Relaxed structures: P-3m1 TiTe2(0001) on I4/m Zr5Te4(110)

12 cells of TiTe2(0001) on 5 of Zr5Te4(110), with [5-4-10] along [1-13]; the film is strained by +4.3% and −4.6% in the plane and +0.9% along its normal. The learned potential PET-MAD placed the film on the substrate, for up to three pairs of terminations. DFT then relaxed up to 6 Å on each side of the interface, with the rest of the substrate held and the rest of the film rigid, and the same atoms of each slab alone.

The interface (88 Te, 24 Ti and 50 Zr atoms), relaxed in r2SCAN+rVV10:
162
Lattice="5.8044 7.6397 0 -13.5437 7.6397 0 0 0 40.32" pbc="T T F"
Te -0.001 1.68 7.368
Te -9.675 9.32 7.368
Te -5.806 9.32 7.368
Te -1.936 9.32 7.368
Te 1.934 9.32 7.368
Zr -11.611 7.187 7.723
Zr -7.741 7.187 7.723
Zr -3.872 7.187 7.723
Zr -0.002 7.187 7.723
Zr 3.867 7.187 7.723
Te -5.805 5.065 8.149
Te -1.936 5.065 8.149
Te 1.934 5.065 8.149
Te -7.74 12.704 8.149
Te -3.87 12.704 8.149
Zr -1.934 2.435 9.452
Zr -11.608 10.075 9.452
Zr -7.738 10.075 9.452
Zr -3.869 10.075 9.452
Zr 0.001 10.075 9.452
Zr -9.675 7.628 9.972
Zr -5.805 7.628 9.972
Zr -1.935 7.628 9.972
Zr 1.934 7.628 9.972
Zr -7.74 15.268 9.972
Zr -7.737 5.177 10.376
Zr -3.868 5.177 10.376
Zr 0.002 5.177 10.376
Zr 3.871 5.177 10.376
Zr -5.803 12.817 10.376
Te -3.87 2.544 11.68
Te 0 2.544 11.68
Te -9.674 10.184 11.68
Te -5.804 10.184 11.68
Te -1.935 10.184 11.68
Zr -11.609 8.086 12.39
Zr -7.739 8.086 12.39
Zr -3.87 8.086 12.39
Zr 0 8.086 12.39
Zr 3.87 8.086 12.39
Te -9.674 5.884 12.468
Te -5.804 5.884 12.468
Te -1.935 5.884 12.468
Te 1.935 5.884 12.468
Te -7.739 13.523 12.468
Te -1.935 1.756 15.019
Te -11.609 9.396 15.019
Te -7.739 9.396 15.019
Te -3.87 9.396 15.019
Te 0 9.396 15.019
Zr -9.674 7.193 15.097
Zr -5.804 7.193 15.097
Zr -1.935 7.193 15.097
Zr 1.935 7.193 15.097
Zr -7.739 14.833 15.097
Te -7.716 5.077 15.788
Te -3.873 5.104 15.804
Te -0.019 5.099 15.786
Te -9.667 12.722 15.757
Te -5.811 12.715 15.769
Zr -3.869 2.463 17.135
Zr -0.005 2.492 17.143
Zr -9.699 10.091 17.122
Zr -5.786 10.074 17.185
Zr -1.963 10.088 17.195
Zr -11.655 7.638 17.535
Zr -7.705 7.623 17.529
Zr -0.039 7.659 17.536
Zr 3.916 7.654 17.539
Zr -3.872 7.668 17.603
Zr 1.962 5.111 17.923
Zr -3.879 12.708 17.923
Zr -5.781 5.143 18.004
Zr -1.955 5.158 17.992
Zr -7.748 12.72 17.963
Te -1.929 2.526 19.346
Te -7.767 10.093 19.316
Te -11.628 10.15 19.342
Te 0.007 10.129 19.354
Te -3.876 10.094 19.456
Te 0.032 5.905 19.946
Zr -9.727 8.05 19.947
Te -7.79 5.88 19.958
Te 3.897 5.913 19.975
Zr 1.973 8.077 19.951
Te -5.823 13.517 19.965
Te -3.861 6.026 20.062
Zr -0.019 0.477 20.24
Zr -5.942 8.102 20.45
Zr -1.803 8.149 20.532
Te -0.16 2.535 22.831
Te 2.848 4.482 22.93
Te -10.227 8.331 22.881
Te 2.455 8.329 22.888
Te -7.124 10.226 22.921
Te -7.574 14.138 22.948
Te -3.898 8.352 22.966
Te -0.883 10.218 22.975
Te -4.143 12.171 22.974
Te -3.606 4.462 23.055
Te -6.805 6.506 23.088
Te -0.67 6.507 23.108
Ti -1.118 0.654 24.621
Ti 1.623 6.319 24.622
Ti -11.565 10.181 24.629
Ti -8.51 12.121 24.57
Ti -1.457 4.4 24.668
Ti -7.824 4.515 24.698
Ti -11.146 6.4 24.653
Ti -8.063 8.377 24.718
Ti 1.291 10.17 24.72
Ti -5.047 10.312 24.74
Ti -4.688 6.348 24.8
Ti -1.753 8.357 24.836
Te 0.758 4.38 26.313
Te 3.825 6.316 26.28
Te -12.456 8.246 26.297
Te -9.389 10.198 26.304
Te -6.353 12.138 26.322
Te -2.303 2.458 26.356
Te -5.671 4.406 26.413
Te -9.027 6.398 26.357
Te 0.469 8.199 26.397
Te -5.935 8.297 26.404
Te -2.557 6.297 26.457
Te -2.935 10.237 26.452
Te -0.103 2.423 29.615
Te -3.489 4.333 29.615
Te 2.961 4.333 29.615
Te -6.875 6.243 29.615
Te -0.425 6.243 29.615
Te -10.261 8.153 29.615
Te -3.811 8.153 29.615
Te 2.638 8.153 29.615
Te -7.197 10.063 29.615
Te -0.748 10.063 29.615
Te -4.134 11.973 29.615
Te -7.519 13.883 29.615
Ti -1.324 4.282 31.323
Ti -4.71 6.192 31.323
Ti 1.739 6.192 31.323
Ti -8.096 8.102 31.323
Ti -1.647 8.102 31.323
Ti 4.803 8.102 31.323
Ti -11.482 10.012 31.323
Ti -5.033 10.012 31.323
Ti 1.416 10.012 31.323
Ti -8.419 11.922 31.323
Ti -1.969 11.922 31.323
Ti -5.355 13.832 31.323
Te -2.224 2.337 33.041
Te -5.61 4.247 33.041
Te 0.84 4.247 33.041
Te -8.996 6.157 33.041
Te -2.546 6.157 33.041
Te 3.903 6.157 33.041
Te -12.382 8.067 33.041
Te -5.932 8.067 33.041
Te 0.517 8.067 33.041
Te -9.318 9.977 33.041
Te -2.869 9.977 33.041
Te -6.255 11.887 33.041

The strained slab of P-3m1 TiTe2(0001) alone (48 Te and 24 Ti atoms), relaxed in r2SCAN+rVV10:
72
Lattice="5.8044 7.6397 0 -13.5437 7.6397 0 0 0 24" pbc="T T F"
Te -0.172 2.606 6.962
Te -3.557 4.517 6.962
Te 2.892 4.518 6.962
Te -6.943 6.429 6.961
Te -0.494 6.426 6.963
Te -10.329 8.339 6.962
Te -3.879 8.339 6.962
Te 2.569 8.336 6.963
Te -7.266 10.249 6.961
Te -0.816 10.248 6.962
Te -4.202 12.16 6.961
Te -7.589 14.067 6.962
Ti -1.074 0.658 8.679
Ti -4.459 2.565 8.677
Ti -7.845 4.48 8.678
Ti -1.396 4.478 8.679
Ti -11.232 6.388 8.677
Ti -4.781 6.387 8.677
Ti 1.666 6.385 8.678
Ti -8.167 8.3 8.677
Ti -1.718 8.299 8.678
Ti -11.554 10.206 8.677
Ti -5.104 10.208 8.677
Ti -8.492 12.119 8.678
Te -2.291 2.525 10.375
Te -5.676 4.437 10.373
Te 0.773 4.436 10.375
Te -9.062 6.348 10.373
Te -2.613 6.346 10.373
Te 3.836 6.346 10.375
Te -12.448 8.257 10.375
Te -5.998 8.258 10.373
Te 0.451 8.256 10.375
Te -9.385 10.167 10.374
Te -2.935 10.167 10.373
Te -6.321 12.078 10.374
Te -0.111 2.442 13.594
Te -3.497 4.352 13.594
Te 2.952 4.352 13.594
Te -6.883 6.262 13.594
Te -0.434 6.262 13.594
Te -10.269 8.172 13.594
Te -3.82 8.172 13.594
Te 2.63 8.172 13.594
Te -7.206 10.082 13.594
Te -0.756 10.082 13.594
Te -4.142 11.992 13.594
Te -7.528 13.902 13.594
Ti -1.333 4.301 15.302
Ti -4.719 6.211 15.302
Ti 1.73 6.211 15.302
Ti -8.105 8.121 15.302
Ti -1.655 8.121 15.302
Ti 4.794 8.121 15.302
Ti -11.491 10.031 15.302
Ti -5.041 10.031 15.302
Ti 1.408 10.031 15.302
Ti -8.427 11.941 15.302
Ti -1.978 11.941 15.302
Ti -5.364 13.851 15.302
Te -2.232 2.356 17.021
Te -5.618 4.266 17.021
Te 0.831 4.266 17.021
Te -9.004 6.176 17.021
Te -2.555 6.176 17.021
Te 3.895 6.176 17.021
Te -12.39 8.086 17.021
Te -5.941 8.086 17.021
Te 0.508 8.086 17.021
Te -9.327 9.996 17.021
Te -2.877 9.996 17.021
Te -6.263 11.906 17.021
